Relaxed surfaces of NbSn2 (P6222)

Miller indices refer to the conventional cell with roughly a = 5.4 Å, c = 7.4 Å. A slab's termination, or an adsorbate's site, needn't be the most stable one. Unless it was free, the lattice is the bulk crystal's, which may come from another functional.

A (11-21) slab with H added as an adsorbate (1 H, 9 Nb and 18 Sn atoms), relaxed in RPBE with the first 15 atoms held:
28
Lattice="9.2991 0 0 4.5063 8.1343 0 0 0 20.7791" pbc="T T F"
Sn 7.297 5.287 6.042
Sn 5.676 8.023 6.181
Sn 6.715 0.58 6.375
Sn 3.879 5.652 6.404
Nb 9.029 2.543 6.527
Sn 2.651 2.371 6.659
Nb 5.407 3.205 6.744
Sn 10.2 5.105 6.994
Nb 8.538 7.738 7.138
Sn 8.931 0.703 8.722
Sn 7.346 3.408 8.703
Nb 5.742 6.123 8.712
Sn 5.311 1.289 9.14
Sn 3.702 4.021 9.14
Nb 11.409 6.722 9.14
Nb 10.15 3.253 9.346
Sn 2.44 0.603 9.38
Sn 8.622 5.999 9.596
Nb 7.389 1.62 11.12
Sn 4.208 6.973 11.295
Sn 5.722 4.116 11.465
Nb 3.539 1.813 11.643
Nb 7.113 7.119 11.819
Sn 11.554 4.539 11.888
Sn 10.05 7.704 11.873
Sn 10.035 1.62 12.139
Sn 8.582 4.379 12.239
H 3.213 0.448 12.949

A (11-21) slab with H added as an adsorbate (1 H, 9 Nb and 18 Sn atoms), relaxed in RPBE with the first 15 atoms held:
28
Lattice="9.2991 0 0 4.5063 8.1343 0 0 0 20.7791" pbc="T T F"
Sn 7.297 5.287 6.042
Sn 5.676 8.023 6.181
Sn 6.715 0.58 6.375
Sn 3.879 5.652 6.404
Nb 9.029 2.543 6.527
Sn 2.651 2.371 6.659
Nb 5.407 3.205 6.744
Sn 10.2 5.105 6.994
Nb 8.538 7.738 7.138
Sn 8.931 0.703 8.722
Sn 7.346 3.408 8.703
Nb 5.742 6.123 8.712
Sn 5.311 1.289 9.14
Sn 3.702 4.021 9.14
Nb 11.409 6.722 9.14
Nb 10.147 3.244 9.305
Sn 2.442 0.606 9.416
Sn 8.629 5.978 9.582
Nb 7.405 1.62 11.141
Sn 4.137 7.015 11.278
Nb 3.629 2.098 11.496
Sn 5.707 4.176 11.489
Sn 11.479 4.608 11.772
Nb 6.978 6.853 11.83
Sn 9.808 7.867 11.911
Sn 0.867 1.565 12.128
Sn 8.568 4.283 12.145
H 6.505 6.203 13.443

A (11-21) slab (9 Nb and 18 Sn atoms), relaxed in RPBE with the first 15 atoms held:
27
Lattice="9.2991 0 0 4.5063 8.1343 0 0 0 20.7791" pbc="T T F"
Sn 7.297 5.287 6.042
Sn 5.676 8.023 6.181
Sn 6.715 0.58 6.375
Sn 3.879 5.652 6.404
Nb 9.029 2.543 6.527
Sn 2.651 2.371 6.659
Nb 5.407 3.205 6.744
Sn 10.2 5.105 6.994
Nb 8.538 7.738 7.138
Sn 8.931 0.703 8.722
Sn 7.346 3.408 8.703
Nb 5.742 6.123 8.712
Sn 5.311 1.289 9.14
Sn 3.702 4.021 9.14
Nb 11.409 6.722 9.14
Nb 10.147 3.236 9.301
Sn 2.448 0.605 9.381
Sn 8.654 5.978 9.522
Nb 7.367 1.542 11.139
Sn 4.051 6.979 11.273
Nb 3.593 2.075 11.49
Sn 5.623 4.109 11.617
Nb 6.861 6.768 11.571
Sn 11.439 4.57 11.804
Sn 9.72 7.809 11.891
Sn 8.52 4.202 12.016
Sn 0.85 1.476 12.103
